Relaxed surfaces of Zr8O2N (P-3m1)

Miller indices refer to the conventional cell with roughly a = 6.8 Å, c = 5.1 Å. A slab's termination, or an adsorbate's site, needn't be the most stable one. Unless it was free, the lattice is the bulk crystal's, which may come from another functional.

A (0001) slab with H added as an adsorbate (1 H, 2 N, 4 O and 16 Zr atoms), relaxed in RPBE with the first 11 atoms held:
23
Lattice="6.8468 0 0 -3.4234 5.9295 0 0 0 22.7415" pbc="T T F"
O 0 3.953 5.846
Zr 0 1.883 6.283
Zr -1.793 4.988 6.283
Zr 1.793 4.988 6.283
Zr 3.423 1.977 6.512
N 0 0 7.506
O 3.423 1.977 8.749
Zr 1.589 0.917 8.814
Zr 5.258 0.917 8.814
Zr 3.423 4.095 8.814
Zr 0 3.953 8.875
Zr -0.035 1.844 11.441
Zr 3.464 2 11.367
Zr -1.843 4.977 11.441
Zr 1.85 5.021 11.398
O 0.019 3.964 11.527
N 0.013 0.007 12.738
Zr 0.087 4.003 13.742
Zr 1.644 0.949 13.937
Zr 5.212 0.923 13.973
Zr 3.405 4.052 13.973
O 3.438 1.985 14.361
H 1.673 4.919 14.876

A (0001) slab with H added as an adsorbate (1 H, 2 N, 4 O and 16 Zr atoms), relaxed in RPBE with the first 11 atoms held:
23
Lattice="6.8468 0 0 -3.4234 5.9295 0 0 0 22.7415" pbc="T T F"
O 0 3.953 5.846
Zr 0 1.883 6.283
Zr -1.793 4.988 6.283
Zr 1.793 4.988 6.283
Zr 3.423 1.977 6.512
N 0 0 7.506
O 3.423 1.977 8.749
Zr 1.589 0.917 8.814
Zr 5.258 0.917 8.814
Zr 3.423 4.095 8.814
Zr 0 3.953 8.875
Zr 0 1.831 11.42
Zr 3.423 1.977 11.431
Zr -1.838 5.014 11.42
Zr 1.838 5.014 11.42
O 0 3.953 11.495
N 0 0 12.672
Zr 0 3.953 13.723
Zr 1.6 0.924 13.968
Zr 5.247 0.924 13.968
O 3.423 1.977 14.025
Zr 3.423 4.082 13.968
H -3.422 5.929 15.142

A (0001) slab with H added as an adsorbate (1 H, 2 N, 4 O and 16 Zr atoms), relaxed in RPBE with the first 11 atoms held:
23
Lattice="6.8468 0 0 -3.4234 5.9295 0 0 0 22.7415" pbc="T T F"
O 0 3.953 5.846
Zr 0 1.883 6.283
Zr -1.793 4.988 6.283
Zr 1.793 4.988 6.283
Zr 3.423 1.977 6.512
N 0 0 7.506
O 3.423 1.977 8.749
Zr 1.589 0.917 8.814
Zr 5.258 0.917 8.814
Zr 3.423 4.095 8.814
Zr 0 3.953 8.875
Zr -0.039 1.83 11.402
O 0.014 3.945 11.445
Zr -1.824 5.006 11.431
Zr 1.819 5.048 11.402
Zr 3.422 1.977 11.566
N -3.395 5.913 12.743
Zr 0.131 3.878 13.725
Zr 5.261 0.916 13.924
O 3.483 1.942 13.945
Zr 1.555 1.034 13.96
Zr 3.306 4.066 13.96
H 1.533 3.068 14.943

A (0001) slab (2 N, 4 O and 16 Zr atoms), relaxed in RPBE with the first 11 atoms held:
22
Lattice="6.8468 0 0 -3.4234 5.9295 0 0 0 22.7415" pbc="T T F"
O 0 3.953 5.846
Zr 0 1.883 6.283
Zr -1.793 4.988 6.283
Zr 1.793 4.988 6.283
Zr 3.423 1.977 6.512
N 0 0 7.506
O 3.423 1.977 8.749
Zr 1.589 0.917 8.814
Zr 5.258 0.917 8.814
Zr 3.423 4.095 8.814
Zr 0 3.953 8.875
Zr -0.001 1.834 11.426
Zr 3.422 1.976 11.37
Zr -1.836 5.012 11.426
Zr 1.834 5.012 11.427
O -0.002 3.952 11.489
N 3.421 5.928 12.735
Zr -0.002 3.952 13.731
Zr 1.628 0.94 13.957
Zr 5.215 0.94 13.958
Zr 3.422 4.046 13.958
O 3.422 1.976 14.386
